Relaxed surfaces of KLaF4 (Pnma)

Miller indices refer to the conventional cell with roughly a = 6.3 Å, b = 3.8 Å, c = 15.6 Å. A slab's termination, or an adsorbate's site, needn't be the most stable one. Unless it was free, the lattice is the bulk crystal's, which may come from another functional.

A (111) slab (64 F, 16 K and 16 La atoms), relaxed in r2SCAN:
96
Lattice="7.3918 0 0 1.9956 15.9563 0 0 0 28.5559" pbc="T T F"
F 1.204 3.615 8.026
F 6.953 0.856 8.323
F 3.748 8.486 8.268
F 6.151 14.317 8.306
F 7.987 8.493 8.389
K 1.77 6.031 8.71
F 3.673 2.034 8.858
F 3.973 11.237 8.925
K 3.324 13.753 8.9
F 6.62 6.001 9.33
La 4.95 0.136 9.386
La 5.783 8.101 9.368
F 8.712 12.051 9.467
La 1.28 2.054 9.579
La 2.219 9.922 9.613
K 6.092 12.179 10.049
F 4.464 15.882 9.988
K 4.68 4.139 10.056
F 4.017 6.605 10.198
F 7.088 9.809 10.46
F 2.084 3.977 10.692
F 6.712 2.741 10.847
F 8.89 15.916 10.806
F 4.225 9.239 10.925
F 6.601 14.452 11.128
F 1.718 7.996 11.261
F 3.942 13.411 11.476
F 4.42 1.198 11.578
F 6.219 7.552 11.698
K 7.38 5.202 11.923
F 1.95 10.634 11.92
F 1.523 1.432 12.053
K 8.692 13.204 12.096
La 3.806 7.32 12.493
La 4.817 15.34 12.471
F 4.741 5.167 12.592
F 6.687 11.462 12.776
La 6.545 1.286 12.861
La 7.56 9.298 12.859
K 2.704 3.421 13.27
K 4.013 11.389 13.338
F 2.47 15.201 13.306
F 2.018 5.963 13.379
F 5.177 9.063 13.644
F 7.414 3.26 13.778
F 6.924 15.465 13.795
F 2.234 8.607 14.015
F 4.767 2.196 14.265
F 4.62 13.761 14.291
F 7.153 7.349 14.541
F 2.463 0.491 14.761
F 1.973 12.697 14.778
F 4.21 6.894 14.912
F 6.917 0.755 15.249
K 5.375 4.568 15.218
F 7.369 9.993 15.177
K 6.684 12.536 15.286
La 1.828 6.658 15.697
La 2.842 14.67 15.695
F 2.7 4.495 15.78
F 4.646 10.789 15.964
La 4.571 0.617 16.085
La 5.581 8.636 16.063
K 0.695 2.752 16.46
F 7.865 14.525 16.502
F 7.437 5.322 16.636
K 2.007 10.755 16.633
F 3.168 8.404 16.858
F 4.968 14.759 16.978
F 5.446 2.545 17.08
F 7.669 7.961 17.294
F 2.786 1.504 17.428
F 5.162 6.717 17.631
F 0.497 0.04 17.75
F 2.675 13.215 17.709
F 7.304 11.979 17.864
F 2.299 6.148 18.096
F 5.37 9.351 18.358
K 3.295 3.778 18.507
K 4.707 11.818 18.5
F 4.923 0.075 18.568
La 7.169 6.035 18.943
La 8.107 13.902 18.977
F 0.676 3.905 19.088
La 3.605 7.855 19.188
F 2.767 9.955 19.226
La 4.438 15.82 19.17
F 5.414 4.719 19.63
K 6.064 2.204 19.656
F 5.715 13.923 19.698
K 7.617 9.926 19.846
F 3.237 1.639 20.25
F 1.4 7.464 20.167
F 2.434 15.101 20.233
F 5.639 7.47 20.288
F 8.183 12.341 20.53

A (001) slab (16 F, 4 K and 4 La atoms), relaxed in r2SCAN:
24
Lattice="3.8407 0 0 0 6.3157 0 0 0 29.7631" pbc="T T F"
F 0.96 0.287 8.045
K 2.881 4.965 7.994
F 2.881 2.508 8.763
La 0.96 1.599 9.954
F 2.881 0.004 10.1
F 0.96 4.068 10.341
F 2.881 2.337 11.509
F 0.96 0.056 11.924
La 2.881 4.75 11.966
F 0.96 3.814 13.103
K 0.96 1.417 14.137
F 2.881 5.777 14.073
K 0.96 4.574 15.626
F 2.881 2.619 15.69
F 0.96 0.656 16.66
La 2.881 1.592 17.797
F 0.96 3.214 17.839
F 2.881 5.495 18.254
F 0.96 0.911 19.422
F 2.881 3.162 19.663
La 0.96 4.757 19.809
F 2.881 5.666 21
F 0.96 3.445 21.718
K 2.881 1.807 21.769

A (101) slab (32 F, 8 K and 8 La atoms), relaxed in r2SCAN:
48
Lattice="3.8407 0 0 0 16.8441 0 0 0 28.6375" pbc="T T F"
F 0.96 0.897 8.085
F 2.881 15.206 8.337
K 2.881 2.569 8.409
F 2.881 5.267 8.834
La 0.96 16.008 9.514
F 2.881 0.502 10.135
F 0.96 3.426 10.129
La 0.96 5.739 10.292
F 2.881 7.421 10.407
F 2.881 14.53 10.872
K 0.96 12.128 11.078
F 0.96 9.527 11.205
F 2.881 5.004 11.597
K 2.881 2.411 11.859
F 0.96 16.403 11.961
F 0.96 7.023 12.406
La 2.881 8.74 12.451
F 2.881 11.123 12.584
F 0.96 13.863 12.889
La 2.881 15.313 13.216
F 0.96 3.073 13.644
F 2.881 0.846 13.927
F 0.96 9.302 13.995
K 2.881 4.996 14.148
K 0.96 11.848 14.49
F 2.881 7.542 14.642
F 0.96 15.998 14.711
F 2.881 13.771 14.994
La 0.96 1.532 15.421
F 2.881 2.981 15.749
F 0.96 5.722 16.054
La 0.96 8.104 16.186
F 2.881 9.821 16.231
F 2.881 0.441 16.677
K 0.96 14.433 16.779
F 0.96 11.84 17.041
F 2.881 7.318 17.432
K 2.881 4.716 17.56
F 0.96 2.314 17.765
F 0.96 9.424 18.231
La 2.881 11.105 18.346
F 2.881 13.418 18.508
F 0.96 16.342 18.503
La 2.881 0.836 19.123
F 0.96 11.577 19.804
K 0.96 14.275 20.228
F 0.96 1.638 20.301
F 2.881 15.947 20.552

A (113) slab (64 F, 16 K and 16 La atoms), relaxed in r2SCAN:
96
Lattice="7.3918 0 0 -1.4051 18.4595 0 0 0 28.1551" pbc="T T F"
F 4.676 0.422 7.874
F 5.898 11.945 8.618
K 6.77 7.128 8.726
F 1.158 8.974 8.726
F 2.451 11.968 8.662
K 2.198 16.642 8.768
F 6.702 3.336 8.963
F 1.166 5.511 9.395
La 4.952 1.855 9.536
La 0.432 10.971 9.473
F 3.618 3.812 9.681
F 6.016 9.328 9.8
F 2.541 1.398 10.032
La 4.18 12.609 10.249
F 5.807 14.219 10.288
La 1.251 3.48 10.409
F 3.052 14.68 10.352
F 3.237 18.119 10.607
F 0.535 16.974 10.661
F 6.949 1.355 10.779
K 1.922 7.461 10.92
F 1.684 12.195 11.146
K 5.304 16.593 11.059
F 3.703 10.303 11.322
F 6.228 11.567 11.345
F 6.645 7.145 11.472
F 0.821 9.685 11.544
K 4.686 5.245 11.662
K 0.558 14.469 11.657
F 4.451 2.076 11.968
F 6.786 3.8 11.961
F 2.094 4.931 12.069
La 2.833 0.04 12.164
La 5.795 9.255 12.164
F 1.559 2.098 12.503
F 3.998 7.633 12.503
F 3.895 12.638 12.703
F -0.941 18.101 12.879
La 6.56 1.704 13.217
La 2.164 10.964 13.203
F 1.233 16.381 13.343
F 5.908 15.276 13.388
F 3.528 18.167 13.461
K 0.039 5.73 13.767
K 3.283 14.893 13.842
F -0.214 10.476 13.878
F 1.259 13.037 13.883
F 1.758 8.524 14.097
F 4.228 9.935 14.058
K 2.704 3.567 14.313
F 4.727 5.423 14.272
F 6.201 7.983 14.277
K 5.947 12.729 14.388
F 2.459 0.292 14.694
F 4.754 2.078 14.812
F 0.078 3.184 14.767
La -0.573 16.756 14.938
La 3.822 7.495 14.952
F 6.928 0.359 15.276
F 2.092 5.822 15.452
F 1.988 10.826 15.652
F 4.428 16.362 15.652
La 0.192 9.205 15.991
La 3.154 18.42 15.991
F 3.892 13.529 16.086
F -0.799 14.66 16.194
F 1.536 16.383 16.187
K 5.429 3.99 16.498
K 1.301 13.215 16.493
F 5.166 8.775 16.611
F -0.658 11.314 16.683
F -0.241 6.893 16.81
F 2.284 8.156 16.833
F 4.303 6.265 17.009
K 0.683 1.867 17.096
K 4.065 10.999 17.235
F -0.963 17.104 17.376
F 2.75 0.341 17.548
F 5.452 1.485 17.494
La 4.735 14.979 17.746
F 2.935 3.78 17.803
F 0.18 4.241 17.867
La 1.806 5.851 17.907
F 3.445 17.061 18.123
F -0.029 9.131 18.355
F 2.369 14.647 18.474
La 1.035 16.605 18.619
La 5.554 7.488 18.682
F 4.821 12.948 18.76
F -0.716 15.124 19.192
K 3.789 1.818 19.387
F 4.829 9.486 19.429
K -0.783 11.332 19.429
F 0.089 6.514 19.537
F 3.536 6.491 19.493
F 1.311 18.037 20.281

A (111) slab (64 F, 16 K and 16 La atoms), relaxed in r2SCAN:
96
Lattice="7.3918 0 0 1.9956 15.9563 0 0 0 28.4154" pbc="T T F"
F 4.059 13.685 8.146
F 1.687 7.702 8.231
F 5.973 7.889 8.29
F 7.226 15.177 8.255
F 1.251 1.171 8.57
F 4.205 1.567 8.633
K 8.739 13.077 8.655
K 7.269 5.594 8.772
F 2.027 10.473 8.806
F 4.706 5.382 9.174
La 4.929 15.48 9.159
La 3.782 7.433 9.297
F 6.736 11.378 9.373
La 6.375 1.085 9.549
La 7.613 9.268 9.535
K 2.636 3.231 9.947
K 4.102 11.563 9.92
F 7.245 3.241 9.988
F 2.4 15.122 9.989
F 2.105 5.838 10.16
F 5.083 9.145 10.396
F 6.851 15.491 10.753
F 2.217 8.53 10.852
F 4.673 13.852 10.968
F 4.807 2.223 11.108
F 7.127 7.285 11.145
F 2.414 0.597 11.44
F 2.01 12.71 11.396
F 4.238 6.884 11.625
K 5.368 4.557 11.846
F 7.353 9.947 11.833
K 6.74 12.557 11.935
F 6.941 0.788 11.953
La 1.826 6.626 12.428
La 2.871 14.676 12.351
F 2.711 4.464 12.55
F 4.712 10.792 12.699
La 5.571 8.637 12.788
La 4.524 0.667 12.877
K 2.031 10.719 13.23
F 7.889 14.563 13.173
K 0.673 2.721 13.256
F 7.413 5.273 13.293
F 3.189 8.385 13.568
F 4.931 14.805 13.72
F 5.448 2.595 13.871
F 7.629 7.918 13.929
F 2.726 1.531 14.238
F 2.67 13.076 14.178
F 5.159 6.689 14.486
F 7.341 12.012 14.544
F 2.46 15.758 14.696
F 2.207 6.221 14.848
F 5.375 9.334 15.122
F 4.9 0.043 15.243
K 3.366 3.888 15.186
K 4.724 11.885 15.16
La 8.264 13.939 15.538
La 7.217 5.969 15.628
F 0.684 3.815 15.716
F 2.685 10.143 15.866
La 3.57 7.981 15.988
La 4.521 15.887 16.064
K 6.048 2.05 16.481
F 5.848 13.818 16.463
F 5.435 4.659 16.583
K 7.42 10.049 16.57
F 1.159 7.722 16.79
F 3.386 1.897 17.02
F 2.982 14.01 16.976
F 5.661 7.322 17.27
F 7.981 12.384 17.307
F 0.724 0.754 17.447
F 3.179 6.077 17.564
F 7.932 15.072 17.662
F 7.705 5.462 18.019
F 3.291 8.768 18.256
F 5.543 11.366 18.427
F 4.992 15.441 18.426
K 1.294 3.043 18.495
K 2.76 11.376 18.469
La 5.175 5.338 18.881
La 6.413 13.521 18.866
F 6.052 3.228 19.043
La 1.614 7.174 19.119
F 8.082 9.225 19.241
La 2.462 15.083 19.256
F 3.369 4.134 19.61
K 5.519 9.012 19.643
K 4.049 1.529 19.761
F 8.583 13.039 19.783
F 4.145 13.435 19.845
F 6.815 6.717 20.125
F 3.709 6.905 20.184
F 7.558 15.385 20.161
F 1.338 0.921 20.269

A (110) slab (64 F, 16 K and 16 La atoms), relaxed in r2SCAN:
96
Lattice="7.3918 0 0 0 15.6152 0 0 0 29.6715" pbc="T T F"
F 1.179 0.599 8.133
F 4.148 1.038 8.136
F 5.142 14.25 8.247
F 2.006 12.77 8.436
K 6.71 12.288 9.027
La 6.317 0.756 9.141
K 2.43 2.758 9.1
La 2.881 14.726 9.052
F 7.241 2.869 9.401
F 7.189 6.991 9.661
F 4.059 7.077 9.745
F 0.031 9.823 9.69
F 0.34 14.572 9.953
F 4.74 10.753 10.069
F 4.728 2.247 10.415
K 5.481 4.768 10.516
K 2.104 11.059 10.608
F 4.796 15.117 10.619
La 5.662 8.727 10.657
F 2.661 4.747 10.838
La 1.848 6.891 10.787
F 2.353 0.672 11.054
F 2.638 13.539 11.164
F 3.136 8.792 11.506
F 6.869 0.928 11.56
F 7.38 12.513 11.827
F 0.156 5.582 11.964
F 0.278 8.315 12.08
K 0.626 3.095 12.331
La 0.829 14.628 12.349
K 4.735 12.46 12.352
La 4.487 1.048 12.454
F 5.176 7.181 12.675
F 5.387 9.908 12.757
F 5.42 3.131 13.025
F 2.302 6.817 13.164
F 5.846 14.694 13.201
F 2.732 10.9 13.421
F 2.686 2.189 13.593
F 2.884 15.081 13.658
K 3.398 4.644 14.043
La 7.251 6.783 14.034
La 3.616 8.803 13.958
K 0.041 10.934 13.992
F 0.415 0.59 14.429
F 0.638 13.47 14.477
F 0.758 4.702 14.617
F 1.238 8.725 14.751
F 4.861 0.918 14.921
F 5.341 12.509 15.054
F 5.461 5.663 15.194
F 5.684 8.397 15.243
K 2.701 12.451 15.628
La 6.239 14.591 15.637
La 2.482 0.995 15.713
K 6.058 3.126 15.679
F 3.215 7.274 16.014
F 3.413 9.996 16.079
F 3.367 3.092 16.25
F 0.253 6.887 16.471
F 3.797 14.624 16.508
F 0.678 10.938 16.646
F 0.711 2.1 16.914
F 0.923 14.989 16.997
La 1.612 8.855 17.217
K 1.364 4.652 17.319
La 5.269 6.82 17.323
K 5.473 10.903 17.34
F 5.82 0.507 17.592
F 5.943 13.389 17.707
F 6.11 4.706 17.845
F 6.622 8.736 18.111
F 2.962 0.985 18.166
F 3.461 5.731 18.508
F 3.746 8.48 18.618
F 3.438 12.555 18.834
La 4.251 14.699 18.885
La 0.437 0.919 19.014
K 3.995 3.251 19.064
F 1.303 7.309 19.053
K 0.618 12.576 19.156
F 1.37 10.055 19.257
F 1.359 2.945 19.602
F 5.758 6.764 19.719
F 2.04 14.884 19.927
F 6.068 2.015 19.982
F 6.302 14.798 20.01
F 6.249 10.677 20.271
La 7.174 8.564 20.531
K 6.781 4.48 20.644
La 3.217 6.918 20.62
K 3.669 10.566 20.572
F 4.093 4.962 21.236
F 0.957 6.443 21.424
F 4.92 8.406 21.539
F 1.951 8.846 21.535

A (013) slab (64 F, 16 K and 16 La atoms), relaxed in r2SCAN:
96
Lattice="6.3157 0 0 0 19.406 0 0 0 27.57" pbc="T T F"
F 3.294 9.678 7.94
F 6.18 19.381 7.94
F 4.011 3.323 8.071
F 2.424 6.697 8.144
F 5.463 13.026 8.071
F 0.734 16.4 8.144
K 1.624 4.183 8.702
K 1.533 13.886 8.702
F 2.34 0.99 8.844
F 0.818 10.693 8.844
La 4.675 1.362 9.042
La 4.799 11.065 9.042
La 1.689 8.454 9.344
La 1.469 18.157 9.344
K 4.579 5.522 9.494
K 4.895 15.225 9.494
F 5.547 8.659 9.622
F 3.926 18.362 9.622
F 5.929 3.05 10.091
F 3.545 12.753 10.091
F 0.667 6.281 10.191
F 2.491 15.984 10.191
F 6.294 0.198 10.589
F 3.18 9.901 10.589
F 3.233 7.262 10.894
F 6.24 16.965 10.894
F 2.685 4.393 11.142
F 0.473 14.096 11.142
F 3.825 1.194 11.263
F 5.648 10.897 11.263
K 1.411 1.961 11.811
F 0.927 8.484 11.841
K 1.747 11.664 11.811
F 2.231 18.187 11.841
La 4.793 8.772 12.087
La 4.681 18.475 12.087
La 1.585 6.074 12.392
La 1.573 15.777 12.392
K 4.572 3.202 12.712
F 5.466 6.398 12.68
K 4.901 12.905 12.712
F 4.008 16.101 12.68
F 0.652 4.004 13.234
F 2.506 13.707 13.234
F 5.746 0.756 13.335
F 3.728 10.459 13.335
F 3.141 7.597 13.568
F 0.017 17.3 13.568
F 3.175 4.968 14.002
F 6.299 14.671 14.002
F 2.588 2.106 14.235
F 0.57 11.809 14.235
F 5.664 8.561 14.336
F 3.81 18.264 14.336
F 0.85 6.167 14.89
K 1.743 9.362 14.858
F 2.308 15.87 14.89
K 1.415 19.065 14.858
La 4.731 6.491 15.178
La 4.743 16.194 15.178
La 1.523 3.793 15.483
La 1.635 13.496 15.483
F 5.389 4.081 15.729
F 4.085 13.784 15.729
K 4.569 0.901 15.759
K 4.905 10.604 15.759
F 0.668 1.668 16.307
F 2.49 11.371 16.307
F 3.631 8.172 16.428
F 5.843 17.875 16.428
F 3.082 5.302 16.676
F 0.075 15.005 16.676
F 3.136 2.663 16.981
F 0.022 12.366 16.981
F 5.648 6.284 17.379
F 3.825 15.987 17.379
F 0.387 9.515 17.479
F 2.771 19.218 17.479
F 0.768 3.906 17.948
F 2.39 13.609 17.948
K 1.737 7.043 18.076
K 1.421 16.746 18.076
La 4.627 4.111 18.226
La 4.847 13.814 18.226
La 1.517 1.5 18.528
La 1.641 11.203 18.528
F 5.497 1.872 18.726
F 3.976 11.575 18.726
K 4.691 8.382 18.868
K 4.782 18.085 18.868
F 3.892 5.868 19.426
F 5.581 15.571 19.426
F 2.305 9.242 19.499
F 0.853 18.945 19.499
F 3.022 2.887 19.63
F 0.136 12.59 19.63

A (313) slab (96 F, 24 K and 24 La atoms), relaxed in r2SCAN:
144
Lattice="13.1395 0 0 -3.0357 16.5683 0 0 0 27.16" pbc="T T F"
K 8.882 13.735 7.966
F 0.679 9.646 8.122
F 6.669 15.147 8.222
F 9.525 11.133 8.312
F -1.713 13.298 8.447
F 4.772 1.171 8.632
F 9.098 2.364 8.68
La 6.751 2.502 8.908
La -1.176 11.092 8.905
F 4.719 3.74 9.125
F 0.74 12.25 9.209
K 0.45 14.82 9.222
F 7.499 0.348 9.346
K 0.079 4.866 9.346
F 9.087 15.869 9.346
K 5.372 13.155 9.51
F -0.253 7.394 9.555
La 10.104 0.278 9.724
F 10.571 9.155 9.73
F 2.318 6.326 9.817
La 1.811 8.562 9.885
F 6.224 10.616 9.944
F 11.752 2.111 10.111
F 3.11 14.428 10.137
F 7.297 4.257 10.195
F 4.19 8.517 10.167
F 1.645 0.595 10.278
F 8.077 12.779 10.299
La 8.539 10.491 10.448
La 3.472 2.082 10.513
K 4.962 5.982 10.551
F 1.372 3.226 10.735
F -0.104 9.936 10.758
F 10.676 11.656 10.823
F 5.951 1.904 11.014
K 9.821 4.13 10.98
K 10.289 14.263 10.982
F 5.822 15.189 11.031
F 1.216 16.42 11.133
F 9.567 6.803 11.227
F 7.162 8.466 11.326
K 1.938 12.483 11.425
La 11.64 7.933 11.538
F 8.714 1.272 11.637
F -0.984 5.608 11.6
La 3.659 16.139 11.561
F 2.63 9.986 11.685
F -0.259 14.016 11.715
F 4.649 12.071 11.937
F 8.178 16.524 11.908
La 0.049 1.511 12.003
F 3.953 3.848 11.971
F 1.022 7.807 12.026
La 5.159 9.789 12.059
F 9.657 9.34 12.333
K 1.681 5.315 12.379
F 7.292 10.947 12.474
K 6.956 13.519 12.639
F 2.561 1.375 12.664
F 11.075 2.59 12.677
K 6.49 3.701 12.815
F 2.371 14.587 12.903
F -2.207 15.878 12.853
F 6.135 6.251 12.973
F 3.783 7.856 13.123
K -1.329 11.853 13.113
La 8.29 7.347 13.192
F 8.787 5.056 13.321
La 0.229 15.663 13.315
F -0.677 9.337 13.435
F 5.286 0.672 13.503
F 0.563 3.188 13.566
F 9.541 13.38 13.594
F 10.781 7.231 13.725
F 4.818 15.896 13.657
La 9.875 0.905 13.845
F 1.317 11.512 13.839
K 11.432 4.715 14.047
F 6.321 8.712 14.037
La 1.814 9.221 13.968
F 3.968 10.317 14.187
F 12.31 0.69 14.307
F 7.732 1.981 14.257
K 3.614 12.868 14.345
K 3.147 3.049 14.521
F -0.972 13.978 14.483
F 7.543 15.193 14.496
F 2.812 5.621 14.686
F 0.447 7.228 14.827
K 8.423 11.253 14.781
La 4.945 6.779 15.101
F 9.082 8.761 15.134
F 5.455 4.497 15.223
F 6.15 12.72 15.189
La 10.054 15.057 15.157
F 1.925 0.045 15.252
F 10.363 2.553 15.445
F 7.473 6.582 15.475
F 1.39 15.296 15.523
La 6.445 0.429 15.599
La -1.536 8.635 15.622
F 11.088 10.96 15.56
K 8.165 4.085 15.736
F 2.942 8.102 15.834
F 0.537 9.765 15.933
F 8.888 0.148 16.027
F 4.282 1.379 16.129
F 4.153 14.664 16.146
K -0.185 2.305 16.178
K 0.283 12.438 16.18
F -0.573 4.912 16.337
F 10.207 6.632 16.402
F 8.732 13.342 16.425
K 5.142 10.586 16.609
La 6.632 14.486 16.647
La 1.565 6.077 16.712
F 2.026 3.789 16.861
F 8.459 15.973 16.882
F 6.993 2.141 17.023
F 5.914 8.051 16.993
F 2.807 12.311 16.965
F -1.648 14.457 17.049
F 3.88 5.952 17.216
La 8.292 8.006 17.275
F 7.786 10.242 17.343
F -0.467 7.413 17.43
La -0.001 16.29 17.436
K 4.732 3.413 17.65
F 10.357 9.174 17.605
F 1.017 0.699 17.814
K 10.024 11.703 17.814
F 2.605 16.22 17.814
K 9.654 1.748 17.938
F 9.363 4.319 17.951
F 5.385 12.828 18.035
La 11.279 5.476 18.255
La 3.353 14.066 18.252
F 1.005 14.205 18.48
F 5.331 15.398 18.528
F 11.817 3.271 18.713
F 0.579 5.435 18.848
F 3.435 1.421 18.938
F 9.424 6.922 19.038
K 1.222 2.833 19.194
